Relaxed structures from a DFT study of a free-standing (101) film of 6 cation layers cut from tetragonal (P42/nmc) HfO2; indexed on a 3.6 × 3.6 × 5.2 Å cell, bare, doped with 1 Ce for Hf per 45 Å² cell

They can include metastable forms, forms that only their symmetry keeps from distorting, and reference structures, such as a clean host or a free molecule. Many lattices were held, and may come from another functional. Learned potentials proposed many of the starting structures, and made any amorphous part.

A film (1 Ce, 23 Hf and 48 O atoms), relaxed in r2SCAN+rVV10:
72
Lattice="7.1306 0 0 3.5653 6.2695 0 0 0 30.3" pbc="T T F"
O 3.576 0.275 6.992
O 7.139 0.276 6.988
O 5.356 3.701 7.175
O 8.918 3.701 7.175
Hf 3.573 4.649 7.809
Hf 7.138 4.648 7.808
Hf 1.786 1.428 7.906
Hf 5.352 1.427 7.905
O 3.571 2.329 8.481
O 7.136 2.325 8.487
O 5.353 5.817 8.712
O 8.925 5.816 8.713
O 3.575 4.448 9.876
O 7.138 4.45 9.872
O 1.791 1.663 10.11
O 5.352 1.663 10.109
Hf 3.571 2.561 10.703
Hf 7.136 2.561 10.706
Hf 5.354 5.66 10.761
Hf 8.92 5.66 10.762
O 3.572 0.268 11.344
O 7.137 0.273 11.338
O 5.36 3.771 11.593
O 8.917 3.772 11.592
O 3.572 2.376 12.784
O 7.14 2.373 12.791
O 5.353 5.897 13.066
O 8.921 5.896 13.067
Hf 3.572 0.506 13.646
Hf 7.137 0.501 13.651
Hf 5.353 3.618 13.667
Hf 8.921 3.617 13.667
O 3.572 4.479 14.252
O 7.137 4.483 14.252
O 1.796 1.744 14.529
O 5.35 1.745 14.527
O 3.574 0.331 15.717
O 7.137 0.33 15.712
O 5.356 3.866 15.987
O 8.919 3.867 15.986
Hf 1.793 1.574 16.592
Hf 5.352 1.574 16.592
Hf 3.572 4.727 16.587
Hf 7.137 4.728 16.565
O 7.138 2.449 17.169
O 3.571 2.452 17.173
O 5.347 5.974 17.458
O 8.929 5.973 17.46
O 7.137 4.579 18.636
O 3.574 4.566 18.654
O 1.79 1.814 18.897
O 5.354 1.815 18.895
Hf 3.572 2.673 19.505
Hf 7.138 2.696 19.455
Hf 5.363 5.801 19.532
Hf 8.912 5.801 19.532
O 3.573 0.418 20.105
O 7.137 0.435 20.135
O 5.354 3.906 20.361
O 8.921 3.907 20.359
O 7.139 2.564 21.498
O 3.571 2.578 21.58
O 5.289 5.937 21.828
O 8.986 5.936 21.83
Hf 7.137 0.746 22.341
Hf 5.325 3.746 22.427
Hf 8.95 3.746 22.426
Ce 3.572 0.625 22.668
O 3.572 4.536 23.218
O 7.137 4.559 23.171
O 1.661 1.826 23.312
O 5.484 1.827 23.311

A film (1 Ce, 23 Hf and 48 O atoms), relaxed in r2SCAN+rVV10:
72
Lattice="7.1306 0 0 3.5653 6.2695 0 0 0 30.4" pbc="T T F"
O 3.555 0.273 7.011
O 7.119 0.274 7.012
O 5.341 3.703 7.191
O 8.907 3.696 7.196
Hf 3.56 4.645 7.828
Hf 7.123 4.645 7.829
Hf 1.779 1.429 7.928
Hf 5.345 1.418 7.924
O 3.564 2.325 8.504
O 7.12 2.326 8.505
O 5.339 5.813 8.732
O 8.903 5.814 8.733
O 3.552 4.446 9.894
O 7.128 4.447 9.895
O 1.777 1.665 10.123
O 5.342 1.652 10.134
Hf 3.562 2.558 10.724
Hf 7.123 2.558 10.724
Hf 5.342 5.653 10.779
Hf 8.907 5.659 10.787
O 3.551 0.267 11.364
O 7.132 0.268 11.362
O 5.341 3.77 11.608
O 8.905 3.762 11.615
O 3.579 2.373 12.808
O 7.104 2.372 12.809
O 5.341 5.872 13.098
O 8.907 5.901 13.076
Hf 3.553 0.5 13.668
Hf 7.129 0.499 13.668
Hf 5.34 3.614 13.693
Hf 8.906 3.606 13.682
O 3.541 4.474 14.282
O 7.141 4.476 14.28
O 1.777 1.744 14.529
O 5.34 1.724 14.555
O 3.505 0.327 15.736
O 7.177 0.328 15.733
O 8.905 3.809 16.031
O 5.342 3.876 15.976
Hf 1.775 1.564 16.625
Hf 5.341 1.564 16.603
Hf 3.551 4.715 16.589
Hf 7.13 4.716 16.588
O 3.596 2.444 17.207
O 7.085 2.442 17.211
O 8.909 5.962 17.403
O 5.338 5.93 17.501
O 3.47 4.559 18.672
O 7.212 4.561 18.669
O 1.777 1.851 18.85
O 5.339 1.701 18.969
Hf 3.563 2.656 19.514
Hf 7.119 2.656 19.514
Hf 5.34 5.738 19.546
Hf 8.905 5.761 19.517
O 3.481 0.412 20.154
O 7.199 0.414 20.152
O 5.344 3.849 20.282
O 8.904 3.846 20.437
O 3.584 2.506 21.61
O 7.1 2.503 21.613
O 8.906 6.1 21.599
O 5.339 5.896 21.858
Hf 3.584 0.557 22.37
Hf 7.092 0.555 22.369
Hf 8.907 3.607 22.474
Ce 5.342 3.662 22.628
O 3.368 4.751 23.175
O 7.313 4.752 23.174
O 1.782 1.731 23.278
O 5.341 1.555 23.389

A film (1 Ce, 23 Hf and 48 O atoms), relaxed in r2SCAN+rVV10:
72
Lattice="7.1306 0 0 3.5653 6.2695 0 0 0 30.6" pbc="T T F"
O 3.574 0.262 7.007
O 7.127 0.262 7.01
O 5.346 3.693 7.189
O 8.914 3.681 7.196
Hf 3.567 4.633 7.826
Hf 7.129 4.634 7.826
Hf 1.779 1.424 7.926
Hf 5.345 1.402 7.92
O 3.569 2.311 8.504
O 7.124 2.316 8.499
O 5.351 5.804 8.726
O 8.912 5.8 8.732
O 3.562 4.435 9.89
O 7.135 4.435 9.893
O 5.35 1.639 10.133
O 1.779 1.655 10.12
Hf 3.568 2.545 10.722
Hf 7.126 2.548 10.721
Hf 5.348 5.644 10.772
Hf 8.912 5.65 10.786
O 3.555 0.26 11.355
O 7.14 0.251 11.366
O 5.345 3.762 11.602
O 8.916 3.752 11.612
O 3.588 2.361 12.808
O 7.104 2.361 12.8
O 5.353 5.857 13.098
O 8.908 5.895 13.077
Hf 3.557 0.491 13.675
Hf 7.139 0.488 13.667
Hf 5.347 3.61 13.683
Hf 8.916 3.597 13.678
O 3.547 4.471 14.272
O 7.15 4.452 14.292
O 1.775 1.738 14.522
O 5.35 1.72 14.555
O 3.501 0.31 15.731
O 7.192 0.307 15.735
O 8.933 3.81 16.031
O 5.334 3.894 15.969
Hf 1.776 1.577 16.625
Hf 5.355 1.571 16.588
Hf 3.565 4.71 16.595
Hf 7.138 4.685 16.588
O 7.09 2.465 17.121
O 3.61 2.432 17.207
O 8.908 5.939 17.38
O 5.349 5.965 17.54
O 3.579 4.542 18.719
O 7.113 4.523 18.698
O 1.754 1.961 18.825
O 5.374 1.784 18.965
Hf 3.56 2.634 19.532
Hf 5.399 5.693 19.568
Ce 8.91 5.789 19.615
Hf 7.128 2.656 19.685
O 3.429 0.53 20.227
O 7.34 0.449 20.312
O 5.39 3.881 20.437
O 8.779 3.763 20.601
O 3.631 2.609 21.596
O 6.871 2.393 21.731
O 8.91 6.074 21.938
O 5.472 5.838 22.012
Hf 7.315 0.486 22.453
Hf 3.612 0.83 22.528
Hf 5.378 3.665 22.582
Hf 8.901 3.746 22.639
O 3.522 4.7 23.227
O 1.764 1.766 23.284
O 7.179 4.452 23.345
O 4.969 1.906 23.593

A film (1 Ce, 23 Hf and 48 O atoms), relaxed in r2SCAN+rVV10:
72
Lattice="7.1306 0 0 3.5653 6.2695 0 0 0 31.1" pbc="T T F"
O 4.196 6.005 7.02
O 8.96 3.995 7.272
O 5.264 3.413 7.439
O 3.698 0.115 7.484
Hf 7.132 4.237 8.001
Hf 1.794 0.901 8.134
Hf 3.562 4.488 8.12
Hf 5.203 1.461 8.242
O 7.218 2.081 8.15
O 3.347 2.29 8.787
O 9.457 5.971 9.145
O 5.474 5.417 9.152
O 7.643 4.005 9.953
O 5.377 2.051 10.258
O 1.557 1.416 10.38
O 3.643 4.284 10.479
Hf 3.39 2.275 10.927
Hf 8.893 5.349 10.988
O 3.604 0.139 11.135
Hf 7.095 2.457 11.237
Hf 5.173 5.649 11.152
O 6.893 0.293 11.762
O 8.947 3.458 12.04
O 5.883 3.986 12.127
O 4.062 2.049 12.919
O 1.791 0.086 13.256
O 7.18 2.294 13.417
O 8.674 5.725 13.367
Hf 6.946 0.285 13.92
Hf 5.285 3.364 13.992
Hf 8.716 3.695 14.072
O 3.568 4.431 14.096
Hf 3.513 0.498 14.183
O 6.887 4.56 14.731
O 5.384 1.502 15.02
O 2.285 2.034 15.076
O 0.432 0.096 15.896
O 8.899 4.366 16.234
O 5.088 3.75 16.307
O 3.61 0.316 16.358
Hf 1.726 1.42 16.93
Hf 6.929 4.57 16.884
Hf 5.162 1.705 17.067
O 7.14 2.475 17.068
Hf 3.483 4.788 17.133
O 3.339 2.559 17.692
O 5.362 5.785 17.877
O 5.813 0.047 18.094
O 7.441 4.422 18.987
O 5.379 2.513 19.169
O 1.547 1.81 19.285
O 3.502 4.577 19.294
Hf 3.413 2.599 19.889
Hf 8.868 5.608 19.975
Ce 5.299 5.88 20.042
O 3.707 0.569 20.058
Hf 7.07 2.743 20.212
O 6.804 0.632 20.742
O 8.967 3.736 21.014
O 5.85 4.162 21.236
O 4.019 2.397 21.901
O 1.77 0.322 22.316
O 8.625 5.928 22.266
O 7.231 2.537 22.404
Hf 6.843 0.536 22.81
Hf 5.385 3.616 23.114
Hf 8.734 3.881 23.076
Hf 3.494 0.912 23.185
O 3.611 4.799 23.414
O 6.984 4.723 23.866
O 5.408 1.67 23.956
O 2.396 2.319 24.08

A film (1 Ce, 23 Hf and 48 O atoms), relaxed in r2SCAN+rVV10:
72
Lattice="7.1306 0 0 3.5653 6.2695 0 0 0 30.5" pbc="T T F"
O 3.751 0.226 7.012
O 7.155 0.273 7.164
O 5.331 3.722 7.246
O 8.949 3.65 7.283
Hf 3.592 4.605 7.896
Hf 7.133 4.654 7.921
Hf 5.303 1.344 7.988
Hf 1.703 1.495 8.034
O 7.09 2.395 8.549
O 3.558 2.256 8.618
O 5.486 5.841 8.79
O 8.889 5.756 8.842
O 3.65 4.444 9.923
O 7.133 4.426 10.053
O 5.382 1.622 10.205
O 1.713 1.672 10.193
Hf 3.562 2.528 10.828
Hf 7.092 2.539 10.803
Hf 5.361 5.62 10.838
Hf 8.882 5.643 10.879
O 3.553 0.34 11.341
O 7.132 0.23 11.474
O 5.265 3.724 11.711
O 9.052 3.752 11.703
O 7.154 2.503 12.883
O 3.573 2.325 12.955
O 5.505 5.762 13.175
O 8.76 5.77 13.178
Ce 7.139 0.456 13.832
Hf 5.376 3.605 13.804
Hf 8.903 3.602 13.795
Hf 3.565 0.524 13.877
O 3.573 4.438 14.432
O 7.139 4.338 14.592
O 1.812 1.724 14.724
O 5.338 1.726 14.721
O 3.575 0.304 15.904
O 7.138 0.305 16.054
O 5.317 3.811 16.24
O 8.959 3.811 16.239
Hf 1.789 1.548 16.836
Hf 5.355 1.547 16.834
Hf 3.572 4.667 16.831
Hf 7.139 4.68 16.799
O 3.572 2.382 17.448
O 7.138 2.449 17.386
O 5.425 5.938 17.691
O 8.852 5.936 17.692
O 3.575 4.547 18.876
O 7.137 4.523 18.914
O 1.771 1.769 19.127
O 5.373 1.77 19.125
Hf 3.572 2.641 19.723
Hf 7.137 2.647 19.722
Hf 5.363 5.743 19.768
Hf 8.911 5.743 19.769
O 3.572 0.399 20.355
O 7.136 0.361 20.377
O 5.329 3.852 20.606
O 8.948 3.854 20.604
O 3.573 2.484 21.778
O 7.141 2.495 21.764
O 5.366 5.977 21.989
O 8.907 5.976 21.992
Hf 3.569 0.61 22.578
Hf 7.136 0.6 22.565
Hf 5.356 3.657 22.671
Hf 8.919 3.656 22.67
O 3.573 4.615 23.298
O 7.137 4.598 23.31
O 1.785 1.757 23.488
O 5.366 1.759 23.487

A film (1 Ce, 23 Hf and 48 O atoms), relaxed in r2SCAN+rVV10:
72
Lattice="7.1306 0 0 3.5653 6.2695 0 0 0 30.4" pbc="T T F"
O 3.572 0.273 7.027
O 7.14 0.277 6.998
O 5.371 3.697 7.194
O 8.91 3.698 7.194
Hf 3.575 4.649 7.842
Hf 7.141 4.641 7.82
Hf 1.795 1.423 7.925
Hf 5.358 1.425 7.926
O 3.575 2.349 8.477
O 7.141 2.307 8.533
O 5.329 5.811 8.732
O 8.948 5.812 8.731
O 3.574 4.439 9.924
O 7.141 4.454 9.874
O 1.814 1.655 10.124
O 5.337 1.656 10.124
Hf 3.575 2.55 10.724
Hf 7.141 2.555 10.72
Hf 5.361 5.655 10.785
Hf 8.92 5.655 10.784
O 7.14 0.304 11.322
O 3.575 0.244 11.391
O 5.406 3.757 11.61
O 8.874 3.757 11.611
O 3.576 2.384 12.778
O 7.14 2.355 12.857
O 5.319 5.894 13.069
O 8.962 5.893 13.069
Hf 3.575 0.483 13.69
Hf 7.14 0.487 13.653
Hf 5.372 3.592 13.678
Hf 8.908 3.593 13.678
O 7.14 4.54 14.158
O 3.575 4.464 14.295
O 1.894 1.72 14.56
O 5.257 1.719 14.561
O 7.141 0.471 15.727
O 3.574 0.282 15.788
O 5.505 3.749 16.01
O 8.776 3.749 16.011
Hf 1.772 1.57 16.641
Hf 5.379 1.57 16.641
Ce 3.575 4.697 16.666
Hf 7.14 4.75 16.724
O 3.576 2.407 17.271
O 7.14 2.34 17.415
O 5.376 5.959 17.56
O 8.904 5.959 17.558
O 7.141 4.559 18.762
O 3.572 4.558 18.908
O 1.826 1.759 19.061
O 5.325 1.756 19.064
Hf 3.576 2.63 19.642
Hf 7.141 2.646 19.631
Hf 5.358 5.767 19.693
Hf 8.925 5.768 19.694
O 3.575 0.362 20.319
O 7.143 0.424 20.266
O 5.425 3.866 20.517
O 8.85 3.866 20.52
O 3.573 2.518 21.668
O 7.135 2.485 21.718
O 5.339 5.981 21.897
O 8.945 5.985 21.895
Hf 3.579 0.619 22.499
Hf 7.146 0.609 22.489
Hf 5.36 3.665 22.577
Hf 8.918 3.666 22.579
O 3.574 4.606 23.223
O 7.141 4.639 23.211
O 1.825 1.76 23.399
O 5.313 1.761 23.402
